Relaxed surfaces of SnO2 (P42/mnm)

Miller indices refer to the conventional cell with roughly a = 4.8 Å, c = 3.2 Å. A slab's termination, or an adsorbate's site, needn't be the most stable one. Unless it was free, the lattice is the bulk crystal's, which may come from another functional.

A (110) slab with H added as an adsorbate (1 H, 24 O and 12 Sn atoms, net moment 1 μB), relaxed in r2SCAN with the first 12 atoms held:
37
Lattice="6.4015 0 0 0 6.7316 0 0 0 23.6246" pbc="T T F"
O 3.196 0.001 5.881
O 6.397 0.002 5.882
O 1.595 2.118 7.031
O 4.796 2.118 7.032
O 1.596 4.612 7.025
O 4.796 4.612 7.025
Sn 1.596 -0.001 7.05
Sn 4.796 6.731 7.051
Sn 3.196 3.365 7.265
Sn 6.397 3.366 7.265
O 3.196 6.729 8.504
O 6.397 6.727 8.504
O 3.195 3.374 9.271
O 6.397 3.376 9.266
Sn 3.195 0.005 10.529
Sn 6.397 0.004 10.551
O 1.591 1.328 10.566
O 4.8 1.328 10.566
Sn 1.611 3.368 10.597
Sn 4.78 3.368 10.595
O 1.592 5.409 10.591
O 4.8 5.409 10.59
O 6.395 3.347 11.837
O 3.196 3.353 11.945
O 3.197 0.037 12.574
O 6.399 0.026 12.664
Sn 6.397 3.392 13.815
Sn 1.637 0.015 13.972
Sn 4.759 0.015 13.972
O 1.525 4.686 14.013
O 4.868 4.683 14.031
O 1.505 2.083 14.124
O 4.889 2.082 14.115
Sn 3.196 3.381 14.054
O 3.198 0.013 15.208
O 6.398 6.649 15.328
H 6.394 0.578 16.029

A (110) slab with H added as an adsorbate (1 H, 24 O and 12 Sn atoms), relaxed in r2SCAN with the first 12 atoms held:
37
Lattice="6.4015 0 0 0 6.7316 0 0 0 23.6246" pbc="T T F"
O 3.196 0.001 5.881
O 6.397 0.002 5.882
O 1.595 2.118 7.031
O 4.796 2.118 7.032
O 1.596 4.612 7.025
O 4.796 4.612 7.025
Sn 1.596 -0.001 7.05
Sn 4.796 6.731 7.051
Sn 3.196 3.365 7.265
Sn 6.397 3.366 7.265
O 3.196 6.729 8.504
O 6.397 6.727 8.504
O 3.196 3.373 9.273
O 6.397 3.376 9.27
Sn 3.196 0.007 10.532
Sn 6.397 0.004 10.557
O 1.587 1.33 10.593
O 4.804 1.33 10.593
Sn 1.598 3.37 10.581
Sn 4.793 3.37 10.581
O 1.592 5.41 10.614
O 4.801 5.41 10.614
O 3.196 3.355 11.906
O 6.397 3.359 11.875
O 3.196 0.041 12.597
O 6.397 0.018 12.712
Sn 3.196 3.375 13.93
Sn 6.397 3.399 13.87
Sn 1.646 0.02 14.01
Sn 4.746 0.019 14.008
O 1.577 4.667 14.106
O 4.809 4.667 14.101
O 1.563 2.108 14.179
O 4.835 2.108 14.187
O 3.197 0.019 15.254
O 6.396 6.664 15.357
H 6.391 0.555 16.091

A (110) slab (24 O and 12 Sn atoms), relaxed in r2SCAN with the first 12 atoms held:
36
Lattice="6.4015 0 0 0 6.7316 0 0 0 23.6246" pbc="T T F"
O 3.196 0.001 5.881
O 6.397 0.002 5.882
O 1.595 2.118 7.031
O 4.796 2.118 7.032
O 1.596 4.612 7.025
O 4.796 4.612 7.025
Sn 1.596 -0.001 7.05
Sn 4.796 6.731 7.051
Sn 3.196 3.365 7.265
Sn 6.397 3.366 7.265
O 3.196 6.729 8.504
O 6.397 6.727 8.504
O 3.196 3.369 9.258
O 6.397 3.369 9.258
Sn 3.196 0.002 10.561
Sn 6.397 0 10.561
O 1.595 1.336 10.555
O 4.797 1.336 10.555
Sn 1.595 3.366 10.561
Sn 4.796 3.366 10.561
O 1.596 5.396 10.566
O 4.796 5.396 10.565
O 3.196 3.359 11.864
O 6.396 3.362 11.864
O 3.196 0.01 12.618
O 6.397 0.006 12.618
Sn 3.196 3.362 13.857
Sn 6.397 3.368 13.857
Sn 1.596 0 14.072
Sn 4.796 0 14.072
O 1.594 2.119 14.103
O 4.798 2.119 14.104
O 1.598 4.613 14.085
O 4.795 4.613 14.084
O 3.196 6.728 15.241
O 6.397 6.722 15.241
